Relaxed structures: Fm-3m HfO2(111) on Fd-3m Ge(111)

4 cells of HfO2(111) on 3 of Ge(111), with [1-10] along [1-21]; the film is strained by −2.7% and −2.7% in the plane and +3.5% along its normal. The learned potential PET-MAD placed the film on the substrate, for up to three pairs of terminations. DFT then relaxed up to 6 Å on each side of the interface, with the rest of the substrate held and the rest of the film rigid, and the same atoms of each slab alone.

The strained slab of Fm-3m HfO2(111) alone (28 Hf and 56 O atoms), relaxed in r2SCAN+rVV10:
84
Lattice="0 6.9296 0 -6.0012 -3.4648 0 0 0 33.6" pbc="T T F"
O -4.407 0.55 6.939
O -1.406 2.283 6.939
O -4.407 4.015 6.939
O -1.406 5.748 6.939
Hf -3.407 -1.182 7.784
Hf -0.406 0.55 7.784
Hf -3.407 2.283 7.784
Hf -0.406 4.015 7.784
O -5.407 -1.182 8.562
O -2.406 0.55 8.562
O -5.407 2.283 8.562
O -2.406 4.015 8.562
O -3.407 -1.182 9.979
O -0.406 0.551 9.979
O -3.407 2.283 9.979
O -0.406 4.015 9.979
Hf -5.408 -1.182 10.763
Hf -2.407 0.55 10.763
Hf -5.408 2.283 10.763
Hf -2.407 4.015 10.763
O -4.407 0.551 11.543
O -1.407 2.283 11.543
O -4.407 4.015 11.543
O -1.407 5.748 11.543
O -5.408 -1.181 13.014
O -2.408 0.551 13.014
O -5.408 2.284 13.014
O -2.408 4.016 13.014
Hf -4.408 0.551 13.789
Hf -1.407 2.284 13.789
Hf -4.408 4.016 13.789
Hf -1.407 5.748 13.789
O -3.408 -1.181 14.564
O -0.408 0.551 14.564
O -3.408 2.284 14.564
O -0.408 4.016 14.564
O -4.408 0.551 16.025
O -1.407 2.284 16.025
O -4.408 4.016 16.025
O -1.407 5.748 16.025
Hf -3.408 -1.181 16.801
Hf -0.407 0.551 16.801
Hf -3.408 2.284 16.801
Hf -0.407 4.016 16.801
O -5.409 -1.181 17.575
O -2.408 0.551 17.575
O -5.409 2.284 17.575
O -2.408 4.016 17.575
O -3.408 -1.181 19.037
O -0.407 0.551 19.037
O -3.408 2.284 19.037
O -0.407 4.016 19.037
Hf -5.408 -1.181 19.812
Hf -2.408 0.551 19.812
Hf -5.408 2.284 19.812
Hf -2.408 4.016 19.812
O -4.409 0.551 20.587
O -1.408 2.284 20.587
O -4.409 4.016 20.587
O -1.408 5.748 20.587
O -5.408 -1.182 22.057
O -2.407 0.55 22.057
O -5.408 2.282 22.057
O -2.407 4.015 22.057
Hf -4.41 0.55 22.833
Hf -1.41 2.282 22.833
Hf -4.41 4.015 22.833
Hf -1.41 5.747 22.833
O -3.408 -1.183 23.615
O -0.407 0.55 23.615
O -3.408 2.282 23.615
O -0.407 4.015 23.615
O -4.408 0.551 25.03
O -1.407 2.283 25.03
O -4.408 4.016 25.03
O -1.407 5.748 25.03
Hf -3.41 -1.184 25.805
Hf -0.409 0.548 25.805
Hf -3.41 2.281 25.805
Hf -0.409 4.013 25.805
O -5.408 -1.181 26.655
O -2.407 0.551 26.655
O -5.408 2.284 26.655
O -2.407 4.016 26.655
